Relaxed structures from a DFT study of In on Hf's site next to N on O's site in HfO2 (P21/c); at a 3-fold site of O

They can include metastable forms, forms that only their symmetry keeps from distorting, and reference structures, such as a clean host or a free molecule. Many lattices were held, and may come from another functional. Learned potentials proposed many of the starting structures, and made any amorphous part.

A supercell with the defect (31 Hf, 1 In, 1 N and 63 O atoms, charge +1, net moment 1 μB), relaxed in r2SCAN:
96
Lattice="1.7293 0 -10.4475 9.3624 0 5.2101 -5.1136 -10.3633 0.0068" pbc="T T T"
O -1.308 -8.65 -9.635
Hf 0.427 -2.373 -9.375
Hf -2.495 -10.134 -8.923
O -0.736 -6.036 -8.628
O 4.33 -0.868 -8.637
O 1.041 -9.05 -7.947
O 1.16 -3.817 -7.893
O 1.504 -1.27 -7.751
O 1.541 -6.552 -7.703
O -1.763 -9.5 -7.018
Hf 5.071 -0.215 -6.772
Hf 5.222 -5.463 -6.66
Hf 0.008 -5.407 -6.737
Hf 2.202 -8.004 -6.317
Hf 7.33 -2.802 -6.329
Hf 2.041 -2.648 -6.345
N 3.382 -4.3 -6.106
O -1.208 -6.906 -6.037
O 3.94 -6.925 -6.009
O 3.885 -1.758 -6.039
O 0.621 -9.115 -5.34
O 5.732 -9.107 -5.331
O 0.668 -3.906 -5.279
O 5.831 -3.925 -5.311
O 1.099 -6.454 -5.12
O 6.264 -6.453 -5.092
O 1.104 -1.257 -5.097
O 6.216 -1.255 -5.122
O 3.22 -3.85 -4.783
O -2.181 -8.675 -4.421
O 2.937 -8.643 -4.419
O 8.083 -3.447 -4.409
Hf -0.483 -7.576 -4.152
Hf 4.759 -2.353 -4.152
Hf 4.653 -7.561 -4.124
Hf -0.489 -2.383 -4.107
Hf -3.37 -10.15 -3.683
Hf 1.759 -10.123 -3.707
Hf 1.685 -5.056 -3.661
Hf 6.918 -4.955 -3.677
O -1.64 -6.053 -3.434
O 3.428 -6.121 -3.366
O 3.429 -1.006 -3.426
O 8.579 -0.857 -3.436
O 0.166 -9.032 -2.727
O 5.295 -9.009 -2.714
O 0.177 -3.872 -2.724
O 5.326 -3.831 -2.73
O 0.678 -6.512 -2.523
O 5.785 -6.491 -2.495
O 0.661 -1.348 -2.501
O 5.806 -1.329 -2.523
O 2.574 -4.179 -1.969
O -2.599 -9.523 -1.822
O 2.487 -9.461 -1.812
O 7.655 -4.301 -1.797
Hf -0.928 -5.397 -1.526
Hf 4.215 -5.394 -1.535
Hf 4.228 -0.249 -1.53
Hf 9.286 -0.171 -1.544
Hf -3.767 -8.029 -1.082
Hf 1.291 -7.981 -1.071
Hf 6.422 -7.987 -1.088
Hf 1.315 -2.804 -1.077
Hf 6.445 -2.809 -1.086
O -2.088 -6.917 -0.806
O 3.034 -1.705 -0.782
O 8.177 -1.727 -0.814
O 2.969 -6.806 -0.736
O -0.298 -3.89 -0.174
O -0.254 -9.135 -0.113
O 4.844 -9.101 -0.105
O 4.869 -3.932 -0.117
O 0.188 -6.486 0.044
O 5.336 -6.449 0.107
O 5.369 -1.271 0.092
O 0.253 -1.242 0.105
O 2.047 -8.624 0.814
O 7.171 -3.461 0.809
O 2.063 -3.44 0.811
Hf -1.326 -7.568 1.092
Hf 3.756 -7.526 1.113
Hf 3.773 -2.389 1.086
In 0.882 -5.056 1.441
Hf 0.878 -10.157 1.521
Hf 5.988 -4.977 1.509
O 7.719 -0.864 1.792
O 2.653 -6.018 1.968
O 4.433 -9.039 2.498
O 4.407 -3.867 2.522
O 4.988 -6.553 2.724
O 4.922 -1.345 2.715
O 1.634 -9.501 3.412
O 6.723 -4.326 3.403
Hf 8.472 -0.208 3.689
O 7.299 -1.712 4.406

A supercell with the defect (31 Hf, 1 In, 1 N and 63 O atoms, charge +1, net moment 1 μB), relaxed in HSE06:
96
Lattice="1.7293 0 -10.4475 9.3624 0 5.2101 -5.1136 -10.3633 0.0068" pbc="T T T"
O -1.295 -8.671 -9.656
Hf 0.423 -2.374 -9.377
Hf -2.492 -10.133 -8.923
O -0.749 -6.056 -8.609
O 4.315 -0.89 -8.617
O 1.051 -9.056 -7.956
O 1.182 -3.818 -7.899
O 1.527 -6.554 -7.698
O 1.492 -1.268 -7.742
O -1.751 -9.48 -7.039
Hf 5.066 -0.216 -6.772
Hf 5.218 -5.467 -6.658
Hf 0.004 -5.409 -6.738
Hf 2.206 -8.006 -6.319
Hf 7.333 -2.804 -6.329
Hf 2.041 -2.642 -6.342
N 3.393 -4.278 -6.105
O -1.221 -6.888 -6.019
O 3.931 -6.913 -5.992
O 3.873 -1.736 -6.014
O 0.632 -9.113 -5.349
O 5.745 -9.106 -5.339
O 0.68 -3.904 -5.285
O 5.841 -3.922 -5.318
O 1.087 -6.455 -5.113
O 6.25 -6.453 -5.086
O 1.096 -1.261 -5.089
O 6.207 -1.255 -5.113
O 3.228 -3.858 -4.798
O -2.171 -8.689 -4.441
O 2.946 -8.659 -4.437
O 8.098 -3.467 -4.429
Hf -0.488 -7.576 -4.154
Hf 4.646 -7.56 -4.125
Hf -0.492 -2.383 -4.107
Hf 4.757 -2.347 -4.149
Hf -3.364 -10.149 -3.684
Hf 1.763 -10.121 -3.707
Hf 1.684 -5.061 -3.658
Hf 6.921 -4.953 -3.678
O -1.65 -6.069 -3.416
O 3.418 -6.132 -3.351
O 3.425 -1.011 -3.409
O 8.568 -0.872 -3.419
O 0.179 -9.03 -2.734
O 5.304 -9.01 -2.723
O 0.186 -3.874 -2.731
O 5.337 -3.831 -2.737
O 0.67 -6.506 -2.517
O 5.773 -6.489 -2.487
O 0.652 -1.346 -2.495
O 5.795 -1.326 -2.517
O 2.578 -4.172 -1.981
O -2.587 -9.505 -1.841
O 2.497 -9.445 -1.829
O 7.669 -4.282 -1.818
Hf -0.934 -5.395 -1.526
Hf 4.209 -5.394 -1.535
Hf 4.224 -0.248 -1.53
Hf 9.279 -0.169 -1.546
Hf -3.762 -8.03 -1.083
Hf 1.296 -7.98 -1.07
Hf 6.424 -7.987 -1.09
Hf 1.321 -2.804 -1.079
Hf 6.45 -2.81 -1.085
O -2.101 -6.898 -0.786
O 3.024 -1.688 -0.767
O 8.166 -1.709 -0.796
O 2.963 -6.796 -0.723
O -0.29 -3.886 -0.184
O -0.241 -9.133 -0.122
O 4.856 -9.101 -0.113
O 4.88 -3.93 -0.124
O 0.18 -6.488 0.05
O 5.324 -6.45 0.115
O 5.358 -1.274 0.099
O 0.242 -1.245 0.113
O 2.058 -8.639 0.795
O 2.076 -3.458 0.789
O 7.183 -3.479 0.788
Hf -1.331 -7.568 1.092
Hf 3.751 -7.525 1.113
Hf 3.768 -2.389 1.084
In 0.885 -5.058 1.434
Hf 0.883 -10.158 1.52
Hf 5.991 -4.976 1.508
O 7.707 -0.884 1.811
O 2.642 -6.031 1.98
O 4.444 -9.041 2.49
O 4.415 -3.87 2.514
O 4.977 -6.552 2.731
O 4.91 -1.344 2.723
O 1.645 -9.485 3.393
O 6.735 -4.307 3.383
Hf 8.468 -0.209 3.688
O 7.286 -1.694 4.426

A supercell with the defect (31 Hf, 1 In, 1 N and 63 O atoms, charge +1, net moment 1 μB), relaxed in PBEsol:
96
Lattice="1.7293 0 -10.4475 9.3624 0 5.2101 -5.1136 -10.3633 0.0068" pbc="T T T"
O -1.308 -8.65 -9.637
Hf 0.43 -2.369 -9.377
Hf -2.497 -10.129 -8.924
O -0.74 -6.039 -8.626
O 4.327 -0.869 -8.635
O 1.04 -9.051 -7.944
O 1.158 -3.82 -7.896
O 1.505 -1.275 -7.755
O 1.537 -6.557 -7.708
O -1.761 -9.501 -7.019
Hf 5.072 -0.221 -6.769
Hf 5.219 -5.457 -6.656
Hf 0.011 -5.412 -6.736
Hf 2.197 -8.01 -6.317
Hf 7.327 -2.806 -6.328
Hf 2.041 -2.659 -6.346
N 3.388 -4.3 -6.098
O -1.211 -6.906 -6.037
O 3.934 -6.919 -6.008
O 3.884 -1.759 -6.033
O 0.622 -9.116 -5.338
O 5.73 -9.104 -5.331
O 0.67 -3.91 -5.277
O 5.83 -3.923 -5.305
O 1.097 -6.457 -5.122
O 6.263 -6.451 -5.093
O 1.104 -1.258 -5.1
O 6.218 -1.252 -5.122
O 3.231 -3.855 -4.786
O -2.179 -8.674 -4.423
O 2.939 -8.641 -4.42
O 8.085 -3.446 -4.411
Hf -0.482 -7.571 -4.152
Hf 4.656 -7.555 -4.124
Hf -0.487 -2.377 -4.108
Hf 4.764 -2.347 -4.147
Hf -3.372 -10.145 -3.684
Hf 1.759 -10.117 -3.706
Hf 1.68 -5.054 -3.661
Hf 6.917 -4.949 -3.675
O -1.642 -6.051 -3.434
O 3.425 -6.118 -3.367
O 3.43 -1 -3.425
O 8.579 -0.857 -3.435
O 0.169 -9.03 -2.723
O 5.296 -9.009 -2.714
O 0.178 -3.87 -2.723
O 5.327 -3.83 -2.724
O 0.677 -6.512 -2.526
O 5.783 -6.492 -2.497
O 0.662 -1.348 -2.504
O 5.808 -1.329 -2.523
O 2.576 -4.181 -1.971
O -2.598 -9.521 -1.823
O 2.491 -9.463 -1.812
O 7.658 -4.301 -1.797
Hf -0.928 -5.401 -1.527
Hf 4.216 -5.399 -1.534
Hf 4.23 -0.253 -1.531
Hf 9.291 -0.179 -1.544
Hf -3.772 -8.032 -1.084
Hf 1.29 -7.987 -1.071
Hf 6.42 -7.992 -1.089
Hf 1.313 -2.808 -1.081
Hf 6.442 -2.815 -1.084
O -2.091 -6.917 -0.805
O 3.033 -1.706 -0.783
O 8.175 -1.729 -0.813
O 2.969 -6.809 -0.738
O -0.299 -3.889 -0.178
O -0.254 -9.135 -0.111
O 4.846 -9.103 -0.103
O 4.869 -3.933 -0.113
O 0.186 -6.485 0.04
O 5.334 -6.448 0.105
O 5.367 -1.27 0.092
O 0.253 -1.239 0.101
O 2.049 -8.624 0.812
O 7.172 -3.461 0.809
O 2.064 -3.437 0.805
Hf -1.326 -7.564 1.092
Hf 3.758 -7.521 1.113
Hf 3.775 -2.384 1.087
In 0.882 -5.053 1.44
Hf 0.875 -10.152 1.521
Hf 5.983 -4.973 1.51
O 7.716 -0.864 1.793
O 2.655 -6.015 1.967
O 4.433 -9.038 2.498
O 4.408 -3.863 2.525
O 4.987 -6.553 2.72
O 4.92 -1.345 2.715
O 1.636 -9.499 3.41
O 6.723 -4.327 3.403
Hf 8.475 -0.212 3.688
O 7.297 -1.712 4.406

A supercell with the defect (31 Hf, 1 In, 1 N and 63 O atoms, charge +1, net moment 1 μB), relaxed in RPBE:
96
Lattice="1.7293 0 -10.4475 9.3624 0 5.2101 -5.1136 -10.3633 0.0068" pbc="T T T"
O -1.335 -8.608 -9.597
Hf 0.431 -2.373 -9.375
Hf -2.497 -10.131 -8.922
O -0.709 -5.997 -8.662
O 4.355 -0.829 -8.671
O 1.027 -9.041 -7.935
O 1.135 -3.818 -7.887
O 1.52 -1.278 -7.764
O 1.559 -6.55 -7.709
O -1.788 -9.539 -6.981
Hf 5.074 -0.214 -6.772
Hf 5.223 -5.453 -6.666
Hf 0.012 -5.405 -6.734
Hf 2.048 -2.66 -6.352
Hf 2.197 -8.004 -6.314
Hf 7.327 -2.801 -6.329
O -1.187 -6.942 -6.073
N 3.368 -4.331 -6.101
O 3.909 -1.794 -6.077
O 3.956 -6.946 -6.04
O 0.606 -9.119 -5.33
O 5.715 -9.108 -5.323
O 0.656 -3.909 -5.269
O 5.822 -3.927 -5.304
O 1.111 -6.453 -5.126
O 6.28 -6.448 -5.101
O 1.121 -1.256 -5.106
O 6.231 -1.249 -5.132
O 3.221 -3.855 -4.781
O -2.2 -8.648 -4.389
O 2.916 -8.61 -4.388
O 8.057 -3.406 -4.371
Hf -0.48 -7.577 -4.152
Hf 4.766 -2.355 -4.156
Hf 4.659 -7.558 -4.125
Hf -0.486 -2.381 -4.109
Hf -3.377 -10.15 -3.681
Hf 1.758 -10.122 -3.705
Hf 1.68 -5.053 -3.658
Hf 6.917 -4.955 -3.675
O -1.617 -6.016 -3.471
O 3.434 -0.998 -3.452
O 8.602 -0.822 -3.469
O 3.439 -6.103 -3.385
O 0.149 -9.033 -2.717
O 5.28 -9.005 -2.704
O 0.165 -3.868 -2.713
O 5.309 -3.829 -2.722
O 0.688 -6.521 -2.528
O 5.801 -6.495 -2.505
O 0.675 -1.354 -2.509
O 5.822 -1.333 -2.532
O 2.566 -4.191 -1.95
O -2.621 -9.554 -1.79
O 2.467 -9.495 -1.777
O 7.63 -4.338 -1.759
Hf -0.927 -5.399 -1.526
Hf 4.22 -5.396 -1.537
Hf 4.231 -0.252 -1.531
Hf 9.293 -0.176 -1.544
Hf -3.773 -8.028 -1.081
Hf 1.286 -7.985 -1.068
Hf 6.419 -7.988 -1.087
Hf 1.31 -2.804 -1.072
Hf 6.44 -2.81 -1.085
O -2.063 -6.956 -0.843
O 2.98 -6.827 -0.759
O 8.201 -1.765 -0.85
O 3.05 -1.733 -0.805
O -0.311 -3.897 -0.163
O -0.272 -9.14 -0.103
O 4.826 -9.105 -0.094
O 4.852 -3.935 -0.107
O 0.199 -6.479 0.038
O 5.35 -6.447 0.096
O 5.384 -1.266 0.083
O 0.267 -1.234 0.095
O 2.022 -8.59 0.849
O 7.146 -3.424 0.846
O 2.038 -3.404 0.85
Hf -1.321 -7.565 1.093
Hf 3.757 -7.526 1.112
Hf 3.776 -2.388 1.088
Hf 0.874 -10.157 1.523
In 0.88 -5.049 1.451
Hf 5.983 -4.977 1.509
O 7.745 -0.823 1.753
O 2.673 -5.991 1.943
O 4.417 -9.034 2.507
O 4.394 -3.859 2.53
O 5.002 -6.557 2.712
O 4.937 -1.347 2.706
O 1.61 -9.536 3.448
O 6.697 -4.365 3.44
Hf 8.476 -0.207 3.688
O 7.324 -1.75 4.368
